Relaxed structures from a DFT study of the gas-phase oxidative addition W(CO)5 + CH3OH → WH(CH3O)(CO)5

They can include metastable forms and fragments. Learned potentials proposed many of the starting structures.

A free molecule (6 C, 4 H, 6 O and 1 W atoms, singlet), relaxed in ωB97X-D3(BJ):
17
pbc="F F F"
W 0.176 0.422 -0.302
C -0.708 -1.688 1.718
H -0.987 -2.441 0.952
H -0.383 -2.242 2.618
H -1.626 -1.124 1.977
O 0.32 -0.84 1.288
C 2.073 -0.644 -0.545
O 3.035 -1.236 -0.579
C 1.304 1.691 0.939
O 1.881 2.379 1.634
C -1.125 -0.889 -1.241
O -1.882 -1.556 -1.768
C 0.675 0.938 -2.218
O 0.936 1.183 -3.306
C -0.844 2.114 -0.683
O -1.447 3.077 -0.857
H -1.397 0.856 0.374

The reactants' complex (6 C, 4 H, 6 O and 1 W atoms, singlet), relaxed in ωB97X-D3(BJ):
17
pbc="F F F"
W -0.002 -0.408 -0.643
C -0.466 1.479 -1.323
O -0.703 2.511 -1.759
C -1.934 -1.028 -1.043
O -2.986 -1.383 -1.311
C 0.514 -0.878 -2.486
O 0.819 -1.154 -3.565
C 1.93 0.188 -0.302
O 3.023 0.506 -0.164
C 0.501 -2.322 -0.094
O 0.804 -3.4 0.149
C -0.168 1.349 2.12
H -0.467 2.171 1.457
H -0.625 1.495 3.11
H 0.93 1.331 2.204
O -0.656 0.14 1.522
H -0.514 -0.596 2.127
